Relaxed structures from a DFT study of one Ru atom on free-standing monolayer 1H-WSe2 with one W vacancy

They can include metastable forms and reference structures, such as a clean host or a free molecule. Learned potentials proposed many of the starting structures, and made any amorphous part.

A slab (RuSe54W26), relaxed in r2SCAN+rVV10:
81
Lattice="14.8463 8.5715 0 -14.8463 8.5715 0 0 0 17" pbc="T T F"
Se -6.588 7.592 6.339
Se -3.291 7.596 6.341
Se 3.289 7.596 6.341
Se 6.586 7.592 6.339
Se -4.956 10.45 6.339
Se 4.953 10.45 6.339
Se -1.646 10.466 6.342
Se 1.644 10.466 6.342
Se -3.339 13.3 6.345
Se 3.336 13.3 6.345
Se -4.94 4.737 6.354
Se -1.64 4.726 6.371
Se 1.638 4.726 6.372
Se 4.938 4.737 6.354
Se -9.878 7.587 6.357
Se -0.001 7.587 6.358
Se 9.875 7.587 6.356
Se -11.558 10.447 6.384
Se 11.556 10.448 6.384
Se -8.254 10.453 6.352
Se 8.252 10.453 6.352
Se -6.61 13.31 6.353
Se 6.607 13.31 6.353
Se -0.001 13.367 6.364
Se -0.001 1.736 6.614
Se -13.227 7.638 6.572
Se 13.222 7.637 6.568
W -6.588 5.694 8.015
W -3.299 5.703 8.021
W -0.001 5.69 8.04
W 3.296 5.704 8.021
W 6.586 5.694 8.015
W -8.222 8.543 8.016
W -4.943 8.547 8.006
W 4.941 8.547 8.006
W 8.22 8.543 8.016
W -1.651 8.559 8.01
W 1.649 8.559 8.01
W -9.896 11.41 8.032
W -6.601 11.401 8.012
W -3.31 11.395 8.01
W -0.001 11.427 8.008
W 3.308 11.395 8.01
W 6.599 11.401 8.012
W 9.894 11.41 8.031
W -1.722 14.234 8.015
W 1.72 14.234 8.016
W -4.969 14.257 8.03
W 4.967 14.257 8.03
W -1.695 2.862 8.071
W 1.694 2.862 8.071
W -11.449 8.571 8.066
W 11.446 8.571 8.064
Se -4.95 4.751 9.688
Se -1.667 4.781 9.719
Se 1.665 4.782 9.719
Se 4.948 4.752 9.688
Se -9.818 7.581 9.718
Se -6.576 7.595 9.683
Se -3.296 7.612 9.68
Se -0.001 7.616 9.682
Se 3.294 7.612 9.68
Se 6.574 7.595 9.682
Se 9.816 7.581 9.718
Se -4.953 10.444 9.677
Se 4.951 10.444 9.677
Se -11.516 10.466 9.731
Se -8.235 10.452 9.684
Se -1.645 10.463 9.674
Se 1.643 10.463 9.674
Se 8.233 10.452 9.683
Se 11.514 10.466 9.73
Se -6.62 13.3 9.684
Se -3.34 13.27 9.7
Se -0.001 13.349 9.663
Se 3.338 13.27 9.7
Se 6.618 13.3 9.685
Se -12.967 7.499 9.848
Se 12.965 7.499 9.846
Se -0.001 2.061 9.862
Ru -0.001 17.071 10.661

A slab (RuSe54W26), relaxed in r2SCAN+rVV10:
81
Lattice="14.8463 8.5715 0 -14.8463 8.5715 0 0 0 17" pbc="T T F"
Ru -0.002 17.072 6.339
Se -0.001 2.062 7.14
Se -12.967 7.5 7.15
Se 12.964 7.5 7.152
Se -4.95 4.752 7.312
Se -1.667 4.782 7.282
Se 1.664 4.782 7.282
Se 4.948 4.753 7.312
Se -9.818 7.582 7.281
Se -6.576 7.596 7.317
Se -3.296 7.613 7.32
Se -0.001 7.617 7.319
Se 3.293 7.613 7.32
Se 6.573 7.596 7.317
Se 9.815 7.582 7.282
Se -4.953 10.445 7.323
Se 4.951 10.444 7.323
Se -11.517 10.468 7.27
Se -8.235 10.453 7.316
Se -1.645 10.465 7.326
Se 1.642 10.465 7.326
Se 8.232 10.453 7.316
Se 11.514 10.467 7.271
Se -6.62 13.301 7.315
Se -3.341 13.271 7.3
Se 3.338 13.271 7.3
Se 6.618 13.301 7.315
Se -0.002 13.351 7.337
W -1.696 2.863 8.931
W 1.693 2.863 8.93
W -11.448 8.572 8.934
W 11.446 8.571 8.935
W -6.589 5.695 8.985
W -3.298 5.704 8.979
W -0.001 5.691 8.96
W 3.296 5.704 8.979
W 6.586 5.695 8.985
W -8.222 8.544 8.983
W -4.943 8.547 8.993
W 4.94 8.547 8.993
W 8.219 8.544 8.984
W -1.651 8.56 8.99
W 1.648 8.561 8.99
W -9.896 11.411 8.968
W -6.601 11.402 8.987
W -3.31 11.396 8.99
W -0.001 11.428 8.992
W 3.308 11.396 8.99
W 6.599 11.402 8.987
W 9.894 11.411 8.968
W -1.722 14.235 8.985
W 1.72 14.236 8.984
W -4.97 14.258 8.97
W 4.967 14.258 8.969
Se -0.002 1.734 10.386
Se -13.225 7.639 10.428
Se 13.22 7.638 10.432
Se -4.94 4.738 10.646
Se -1.641 4.728 10.629
Se 1.638 4.727 10.629
Se 4.938 4.737 10.646
Se -9.877 7.588 10.643
Se -0.001 7.588 10.642
Se 9.873 7.588 10.643
Se -11.558 10.448 10.615
Se 11.555 10.449 10.616
Se -8.254 10.454 10.647
Se 8.252 10.454 10.647
Se -6.61 13.311 10.647
Se 6.607 13.311 10.647
Se -0.001 13.369 10.636
Se -6.588 7.592 10.66
Se -3.291 7.597 10.659
Se 3.288 7.596 10.659
Se 6.585 7.592 10.66
Se -4.956 10.451 10.661
Se -1.647 10.467 10.658
Se 1.644 10.467 10.658
Se 4.953 10.451 10.661
Se -3.339 13.301 10.655
Se 3.336 13.301 10.655

A slab (RuSe54W26, net moment 2 μB), relaxed in r2SCAN+rVV10:
81
Lattice="14.8463 8.5715 0 -14.8463 8.5715 0 0 0 17" pbc="T T F"
Se -3.377 1.948 6.806
Se 1.626 4.728 6.828
Se 4.938 4.748 6.837
Se -8.235 4.753 6.828
Se -4.958 4.788 6.836
Se -1.66 4.766 6.809
Se 8.254 4.771 6.841
Se -13.092 7.558 6.79
Se -9.853 7.604 6.832
Se -6.582 7.634 6.831
Se -3.296 7.63 6.83
Se -0.006 7.609 6.84
Se 3.285 7.596 6.835
Se 6.59 7.609 6.83
Se 9.889 7.624 6.81
Se -11.563 10.454 6.841
Se -8.245 10.482 6.829
Se -4.937 10.498 6.836
Se -1.644 10.492 6.837
Se 1.645 10.47 6.829
Se 4.943 10.453 6.831
Se 8.22 10.47 6.837
Se 3.333 13.301 6.832
Se -3.283 13.37 6.829
Se 0.01 13.358 6.842
Se -0.069 1.802 6.933
Se 13.252 7.729 6.935
W 1.625 2.838 8.499
W -4.985 2.877 8.5
W -1.791 2.898 8.5
W -9.87 5.697 8.499
W -6.603 5.73 8.499
W -3.288 5.728 8.499
W -0.013 5.689 8.499
W 3.277 5.686 8.498
W 6.59 5.712 8.499
W 9.912 5.737 8.501
Ru -14.579 8.418 8.501
W -11.517 8.521 8.499
W -8.225 8.582 8.499
W -4.936 8.588 8.499
W -1.653 8.579 8.499
W 1.644 8.567 8.498
W 4.94 8.551 8.498
W 8.241 8.553 8.5
W 11.441 8.672 8.501
W -9.902 11.411 8.499
W -6.598 11.435 8.499
W 0.012 11.44 8.499
W 3.3 11.402 8.499
W 6.582 11.422 8.499
W -3.287 11.46 8.5
W -1.646 14.315 8.501
W 1.707 14.285 8.5
Se -0.068 1.803 10.068
Se 13.252 7.729 10.068
Se -3.378 1.95 10.195
Se 1.626 4.729 10.17
Se 4.938 4.748 10.161
Se -8.235 4.753 10.169
Se -4.959 4.788 10.162
Se -1.66 4.767 10.19
Se 8.253 4.771 10.159
Se -13.091 7.558 10.21
Se -9.852 7.604 10.166
Se -6.582 7.634 10.167
Se -3.296 7.631 10.168
Se -0.006 7.609 10.157
Se 3.285 7.596 10.161
Se 6.589 7.609 10.168
Se 9.888 7.624 10.191
Se -11.563 10.454 10.157
Se -8.245 10.482 10.169
Se -4.937 10.498 10.163
Se -1.643 10.491 10.162
Se 1.645 10.469 10.169
Se 4.943 10.453 10.166
Se 8.219 10.47 10.162
Se 3.334 13.3 10.166
Se -3.283 13.369 10.172
Se 0.011 13.357 10.158

A slab (RuSe54W26), relaxed in r2SCAN+rVV10:
81
Lattice="14.8463 8.5715 0 -14.8463 8.5715 0 0 0 17" pbc="T T F"
Se -8.241 4.761 6.835
Se -4.946 4.77 6.836
Se -1.643 4.765 6.816
Se 1.641 4.765 6.816
Se 4.944 4.771 6.835
Se 8.239 4.761 6.835
Se -9.874 7.611 6.821
Se -6.591 7.623 6.833
Se -3.295 7.62 6.834
Se -0.001 7.621 6.84
Se 3.293 7.62 6.834
Se 6.589 7.623 6.833
Se 9.872 7.611 6.822
Se -11.53 10.484 6.829
Se -8.242 10.479 6.834
Se -4.947 10.477 6.834
Se -1.648 10.484 6.834
Se 1.646 10.484 6.834
Se 4.945 10.477 6.834
Se 8.241 10.479 6.834
Se 11.528 10.483 6.83
Se -3.314 13.332 6.83
Se 3.312 13.333 6.829
Se -0.001 13.353 6.841
Se -0.001 1.812 6.929
Se -13.164 7.626 6.854
Se 13.161 7.624 6.854
W -4.957 2.864 8.5
W -1.698 2.892 8.5
W 1.697 2.891 8.5
W 4.955 2.864 8.5
W -9.889 5.715 8.499
W -6.594 5.72 8.5
W -3.286 5.715 8.5
W -0.001 5.705 8.5
W 3.284 5.715 8.5
W 6.592 5.72 8.5
W 9.886 5.715 8.501
W -11.48 8.591 8.499
W -8.241 8.57 8.499
W -4.944 8.574 8.5
W -1.651 8.579 8.5
W 1.649 8.579 8.5
W 4.941 8.574 8.5
W 8.239 8.57 8.501
W 11.478 8.591 8.501
W -6.597 11.429 8.5
W -3.3 11.432 8.5
W -0.001 11.44 8.5
W 3.298 11.433 8.5
W 6.595 11.429 8.5
W -1.68 14.286 8.5
W 1.677 14.287 8.5
Ru -0.002 16.981 8.5
Se -0.001 1.812 10.07
Se -13.164 7.626 10.145
Se 13.161 7.624 10.147
Se -8.241 4.762 10.165
Se -4.946 4.771 10.165
Se -1.643 4.766 10.184
Se 1.641 4.765 10.183
Se 4.944 4.77 10.165
Se 8.239 4.761 10.166
Se -9.874 7.611 10.178
Se -6.591 7.623 10.167
Se -3.295 7.621 10.166
Se -0.001 7.621 10.16
Se 3.293 7.62 10.166
Se 6.589 7.623 10.167
Se 9.872 7.611 10.179
Se -11.53 10.484 10.17
Se -8.243 10.478 10.166
Se -4.947 10.477 10.167
Se -1.648 10.484 10.166
Se 1.646 10.484 10.166
Se 4.945 10.478 10.166
Se 8.24 10.479 10.166
Se 11.528 10.484 10.171
Se -3.314 13.332 10.171
Se 3.312 13.333 10.17
Se -0.001 13.353 10.159

A slab (RuSe54W26), relaxed in r2SCAN+rVV10:
81
Lattice="14.8463 8.5715 0 -14.8463 8.5715 0 0 0 17" pbc="T T F"
Ru 0.002 0.023 6.332
Se -1.829 16.065 7.124
Se 1.831 16.055 7.119
Se -0.008 2.134 7.195
Se -3.295 1.913 7.31
Se 3.279 1.908 7.318
Se 8.225 4.749 7.319
Se -4.951 4.76 7.329
Se -1.671 4.82 7.309
Se 1.662 4.817 7.312
Se 4.942 4.757 7.33
Se -9.851 7.607 7.287
Se -6.59 7.612 7.325
Se -3.31 7.628 7.327
Se -0.004 7.633 7.325
Se 3.303 7.625 7.328
Se 6.583 7.61 7.325
Se 9.847 7.609 7.287
Se -8.255 10.472 7.322
Se -4.967 10.461 7.321
Se -1.664 10.459 7.316
Se 1.657 10.458 7.316
Se 4.96 10.458 7.32
Se 8.245 10.471 7.32
Se -3.345 13.281 7.276
Se -0.004 13.282 7.252
Se 3.341 13.276 7.274
Se 6.615 13.319 7.317
W -1.657 14.209 8.913
W 1.655 14.203 8.911
W -1.689 2.928 8.982
W 1.67 2.927 8.989
W -6.596 5.71 8.992
W -3.309 5.732 8.997
W -0.005 5.732 8.987
W 3.301 5.73 8.998
W 6.588 5.709 8.993
W -11.497 8.55 8.956
W -8.241 8.565 8.986
W -4.956 8.57 8.997
W -1.659 8.574 8.993
W 1.651 8.573 8.993
W 4.949 8.568 8.997
W 8.234 8.564 8.985
W 11.492 8.562 8.953
W -9.909 11.415 8.988
W -6.609 11.418 8.99
W -3.316 11.416 8.981
W -0.003 11.421 8.965
W 3.31 11.413 8.981
W 6.6 11.418 8.988
W 9.898 11.418 8.986
W -4.956 14.28 8.961
W 4.951 14.278 8.96
Se 13.317 7.687 10.363
Se 1.527 16.252 10.354
Se -0.008 1.921 10.527
Se -9.896 7.599 10.642
Se 9.893 7.602 10.641
Se -11.58 10.45 10.637
Se -1.653 10.485 10.648
Se 1.646 10.484 10.648
Se 11.566 10.455 10.636
Se -6.595 13.331 10.644
Se -3.297 13.343 10.627
Se -0.003 13.348 10.606
Se 3.293 13.339 10.627
Se 6.589 13.33 10.644
Se 4.942 4.749 10.659
Se -4.951 4.751 10.658
Se -1.654 4.795 10.666
Se 1.644 4.796 10.667
Se -6.603 7.612 10.663
Se -3.306 7.629 10.668
Se -0.004 7.63 10.658
Se 3.298 7.627 10.668
Se 6.597 7.611 10.663
Se -8.259 10.467 10.656
Se -4.957 10.478 10.661
Se 4.951 10.476 10.661
Se 8.25 10.467 10.655
